Relaxed structures: P4/nmm CaHCl(001) on Pnma PrScO3(100)

6 cells of CaHCl(001) on 2 of PrScO3(100), with [110] along [001]; the film is strained by +4.2% and −0.5% in the plane and −2.1% along its normal. The learned potential PET-MAD placed the film on the substrate, for up to three pairs of terminations. DFT then relaxed up to 6 Å on each side of the interface, with the rest of the substrate held and the rest of the film rigid, and the same atoms of each slab alone.

The interface (36 Ca, 36 Cl, 36 H, 84 O, 28 Pr and 28 Sc atoms), relaxed in r2SCAN+rVV10:
248
Lattice="5.6084 0 0 0 16.0757 0 0 0 53.76" pbc="T T F"
O 3.661 0.114 7.289
O 3.662 3.905 7.285
O 3.661 8.152 7.289
O 3.662 11.943 7.285
O 0.492 2.012 7.902
O 0.492 10.05 7.902
Pr 2.896 6.031 7.982
Pr 2.896 14.069 7.982
Sc 5.443 0.099 8.232
Sc 5.44 3.925 8.231
Sc 5.443 8.136 8.232
Sc 5.44 11.963 8.231
Pr 2.772 2.014 8.342
O 5.229 6.031 8.273
Pr 2.772 10.052 8.342
O 5.229 14.069 8.273
O 1.619 4.414 9.344
O 1.619 7.642 9.345
O 1.619 12.452 9.344
O 1.619 15.679 9.345
O 4.505 0.393 9.957
O 4.503 3.623 9.956
O 4.505 8.43 9.957
O 4.503 11.661 9.956
Pr 0.098 6.029 10.758
Pr 0.098 14.067 10.758
O 2.242 2.011 10.853
O 2.242 10.049 10.853
Sc 2.77 0.016 11.06
Sc 2.769 4.005 11.061
Sc 2.77 8.053 11.06
Sc 2.769 12.043 11.061
O 3.337 6.03 11.194
O 3.337 14.068 11.194
Pr 5.54 2.01 11.393
Pr 5.54 10.048 11.393
O 1.121 4.461 12.254
O 1.121 7.596 12.254
O 1.121 12.499 12.254
O 1.121 15.634 12.254
O 3.925 0.442 12.823
O 3.925 3.577 12.823
O 3.925 8.48 12.823
O 3.925 11.615 12.823
Pr 2.726 6.028 13.677
Pr 2.726 14.066 13.677
O 0.584 2.01 13.777
O 0.584 10.047 13.777
Sc 0 0 13.99
Sc 0 4.019 13.99
Sc 0 8.038 13.99
Sc 0 12.057 13.99
O 5.025 6.028 14.203
O 5.025 14.066 14.203
Pr 2.883 2.01 14.302
Pr 2.883 10.047 14.302
O 1.683 4.461 15.156
O 1.683 7.596 15.156
O 1.683 12.499 15.156
O 1.683 15.634 15.156
O 4.488 0.442 15.726
O 4.488 3.577 15.726
O 4.488 8.48 15.726
O 4.488 11.615 15.726
Pr 0.079 6.028 16.579
Pr 0.079 14.066 16.579
O 2.221 2.01 16.679
O 2.221 10.047 16.679
Sc 2.804 0 16.892
Sc 2.804 4.019 16.892
Sc 2.804 8.038 16.892
Sc 2.804 12.057 16.892
O 3.388 6.028 17.105
O 3.388 14.066 17.105
Pr 5.53 2.01 17.204
Pr 5.53 10.047 17.204
O 1.121 4.461 18.058
O 1.121 7.596 18.058
O 1.121 12.499 18.058
O 1.121 15.634 18.058
O 3.925 0.442 18.628
O 3.925 3.577 18.628
O 3.925 8.48 18.628
O 3.925 11.615 18.628
Pr 2.726 6.028 19.482
Pr 2.726 14.066 19.482
O 0.584 2.01 19.581
O 0.584 10.047 19.581
Sc 0 0 19.794
Sc 0 4.019 19.794
Sc 0 8.038 19.794
Sc 0 12.057 19.794
O 5.025 6.028 20.007
O 5.025 14.066 20.007
Pr 2.883 2.01 20.107
Pr 2.883 10.047 20.107
O 1.683 4.461 20.961
O 1.683 7.596 20.961
O 1.683 12.499 20.961
O 1.683 15.634 20.961
O 4.469 0.445 21.535
O 4.469 3.574 21.535
O 4.482 8.488 21.483
O 4.483 11.606 21.483
Pr 0.075 6.051 22.386
Pr 0.075 14.043 22.387
O 2.204 2.009 22.494
O 2.283 10.047 22.6
Sc 2.792 0.014 22.696
Sc 2.792 4.004 22.696
Sc 2.862 8.022 22.679
Sc 2.862 12.072 22.68
O 3.365 6 22.876
O 3.365 14.094 22.876
Pr 5.5 2.009 23.03
Pr 5.523 10.047 23.011
O 1.051 4.394 23.81
O 1.182 7.629 23.83
O 1.183 12.465 23.831
O 1.051 15.7 23.81
O 4.113 8.471 24.315
O 4.113 11.623 24.315
O 3.817 0.454 24.53
O 3.817 3.564 24.53
Pr 2.775 5.993 25.28
Pr 2.776 14.1 25.28
O 0.432 2.009 25.404
Sc 0.014 4.129 25.531
O 0.428 10.047 25.536
Sc 0.014 15.965 25.53
O 5.064 6.073 25.604
Sc 0.212 7.948 25.57
Pr 2.796 10.047 25.609
Sc 0.213 12.145 25.571
O 5.064 14.02 25.603
Pr 2.636 2.009 25.948
O 2.135 7.87 26.4
O 2.136 12.223 26.401
O 1.599 4.397 26.7
O 1.599 15.696 26.699
Cl 4.149 4.034 27.953
Cl 4.149 16.055 27.953
Cl 0.231 7.517 28.403
Cl 0.229 12.57 28.402
Cl 3.419 10.043 28.46
Cl 1.223 2.007 28.588
Ca 1.028 4.66 28.936
Ca 1.027 15.429 28.935
Ca 3.422 7.463 29.513
Ca 3.42 12.624 29.51
Ca 0.569 10.043 29.596
Ca 3.762 2.006 29.782
H 2.105 6.007 30.522
H 2.104 14.08 30.521
H 2.324 0.554 30.726
H 2.324 3.458 30.727
H 4.823 6.047 30.684
H 4.821 14.039 30.683
H 5.118 0.618 30.784
H 5.118 3.393 30.785
H 2.014 8.704 30.764
H 4.802 8.743 30.832
H 4.801 11.344 30.831
H 2.013 11.384 30.763
Ca 0.876 2.006 31.962
Ca 3.614 4.703 32.035
Ca 0.646 7.302 31.989
Ca 0.645 12.785 31.988
Ca 3.613 15.384 32.034
Ca 3.45 10.044 32.136
Cl 3.531 2.006 33.061
Cl 0.727 4.685 33.061
Cl 3.531 7.364 33.061
Cl 0.727 10.043 33.061
Cl 3.531 12.723 33.061
Cl 0.727 15.402 33.061
Cl 0.727 2.007 35.048
Cl 3.531 4.686 35.048
Cl 0.727 7.365 35.048
Cl 3.531 10.045 35.048
Cl 0.727 12.724 35.048
Cl 3.531 15.403 35.048
Ca 3.528 2.006 36.084
Ca 0.724 4.685 36.084
Ca 3.528 7.364 36.084
Ca 0.724 10.044 36.084
Ca 3.528 12.723 36.084
Ca 0.724 15.402 36.084
H 2.126 0.665 37.385
H 4.931 0.666 37.385
H 2.127 3.345 37.385
H 4.93 3.344 37.385
H 2.126 6.023 37.385
H 4.931 6.025 37.385
H 2.127 8.704 37.385
H 4.93 8.702 37.385
H 2.126 11.382 37.385
H 4.931 11.383 37.385
H 2.127 14.062 37.385
H 4.93 14.061 37.385
Ca 0.725 2.007 38.686
Ca 3.529 4.686 38.686
Ca 0.725 7.365 38.686
Ca 3.529 10.044 38.686
Ca 0.725 12.724 38.686
Ca 3.529 15.403 38.686
Cl 3.531 2.006 39.723
Cl 0.727 4.685 39.723
Cl 3.531 7.364 39.723
Cl 0.727 10.043 39.723
Cl 3.531 12.723 39.723
Cl 0.727 15.402 39.723
Cl 0.727 2.007 41.709
Cl 3.531 4.686 41.709
Cl 0.727 7.365 41.709
Cl 3.531 10.045 41.709
Cl 0.727 12.724 41.709
Cl 3.531 15.403 41.709
Ca 3.52 2.008 42.744
Ca 0.716 4.688 42.744
Ca 3.52 7.367 42.744
Ca 0.716 10.046 42.744
Ca 3.52 12.726 42.744
Ca 0.716 15.405 42.744
H 2.121 0.668 44.028
H 4.924 0.67 44.029
H 2.12 3.349 44.029
H 4.926 3.347 44.028
H 2.121 6.027 44.028
H 4.924 6.029 44.029
H 2.12 8.708 44.029
H 4.926 8.706 44.028
H 2.121 11.385 44.028
H 4.924 11.387 44.029
H 2.12 14.066 44.029
H 4.926 14.065 44.028
Ca 0.721 2.012 45.315
Ca 3.526 4.691 45.315
Ca 0.721 7.371 45.315
Ca 3.526 10.05 45.315
Ca 0.721 12.729 45.315
Ca 3.526 15.409 45.315
Cl 3.529 2.014 46.442
Cl 0.725 4.693 46.442
Cl 3.529 7.372 46.442
Cl 0.725 10.052 46.442
Cl 3.529 12.731 46.442
Cl 0.725 15.41 46.442

The strained slab of P4/nmm CaHCl(001) alone (36 Ca, 36 Cl and 36 H atoms), relaxed in r2SCAN+rVV10:
108
Lattice="5.6084 0 0 0 16.0757 0 0 0 32" pbc="T T F"
Cl 0.734 2.007 6.943
Cl 3.536 4.687 6.945
Cl 0.738 7.367 6.946
Cl 3.538 10.044 6.941
Cl 0.742 12.723 6.943
Cl 3.541 15.405 6.943
Ca 3.542 2.007 8.073
Ca 0.741 4.685 8.072
Ca 3.54 7.367 8.075
Ca 0.738 10.044 8.07
Ca 3.538 12.722 8.071
Ca 0.736 15.405 8.073
H 2.139 0.664 9.357
H 4.942 0.663 9.357
H 2.137 3.344 9.357
H 4.943 3.342 9.357
H 2.139 6.021 9.356
H 4.944 6.023 9.357
H 2.141 8.702 9.358
H 4.942 8.702 9.357
H 2.139 11.38 9.357
H 4.941 11.38 9.355
H 2.137 14.061 9.357
H 4.941 14.059 9.355
Ca 0.737 2.004 10.643
Ca 3.543 4.683 10.641
Ca 0.739 7.362 10.64
Ca 3.543 10.041 10.644
Ca 0.735 12.72 10.641
Ca 3.54 15.4 10.643
Cl 3.544 2.001 11.678
Cl 0.74 4.681 11.678
Cl 3.544 7.36 11.678
Cl 0.74 10.039 11.678
Cl 3.544 12.719 11.678
Cl 0.74 15.398 11.678
Cl 0.74 2.003 13.665
Cl 3.544 4.682 13.665
Cl 0.74 7.361 13.665
Cl 3.544 10.04 13.665
Cl 0.74 12.72 13.665
Cl 3.544 15.399 13.665
Ca 3.541 2.001 14.701
Ca 0.737 4.681 14.701
Ca 3.541 7.36 14.701
Ca 0.737 10.039 14.701
Ca 3.541 12.719 14.701
Ca 0.737 15.398 14.701
H 2.139 0.66 16.001
H 4.944 0.662 16.002
H 2.14 3.341 16.002
H 4.943 3.34 16.001
H 2.139 6.019 16.001
H 4.944 6.02 16.002
H 2.14 8.7 16.002
H 4.943 8.698 16.001
H 2.139 11.377 16.001
H 4.944 11.379 16.002
H 2.14 14.058 16.002
H 4.943 14.057 16.001
Ca 0.738 2.002 17.302
Ca 3.542 4.682 17.302
Ca 0.738 7.361 17.302
Ca 3.542 10.04 17.302
Ca 0.738 12.72 17.302
Ca 3.542 15.399 17.302
Cl 3.544 2.001 18.339
Cl 0.74 4.681 18.339
Cl 3.544 7.36 18.339
Cl 0.74 10.039 18.339
Cl 3.544 12.719 18.339
Cl 0.74 15.398 18.339
Cl 0.74 2.003 20.326
Cl 3.544 4.682 20.326
Cl 0.74 7.361 20.326
Cl 3.544 10.04 20.326
Cl 0.74 12.72 20.326
Cl 3.544 15.399 20.326
Ca 3.533 2.004 21.361
Ca 0.729 4.683 21.361
Ca 3.533 7.363 21.361
Ca 0.729 10.042 21.361
Ca 3.533 12.721 21.361
Ca 0.729 15.4 21.361
H 2.134 0.664 22.645
H 4.937 0.666 22.645
H 2.133 3.345 22.645
H 4.938 3.343 22.645
H 2.134 6.022 22.645
H 4.937 6.024 22.645
H 2.133 8.704 22.645
H 4.938 8.702 22.645
H 2.134 11.381 22.645
H 4.937 11.383 22.645
H 2.133 14.062 22.645
H 4.938 14.06 22.645
Ca 0.734 2.008 23.932
Ca 3.538 4.687 23.932
Ca 0.734 7.366 23.932
Ca 3.538 10.046 23.932
Ca 0.734 12.725 23.932
Ca 3.538 15.404 23.932
Cl 3.542 2.01 25.059
Cl 0.737 4.689 25.059
Cl 3.542 7.368 25.059
Cl 0.737 10.047 25.059
Cl 3.542 12.727 25.059
Cl 0.737 15.406 25.059
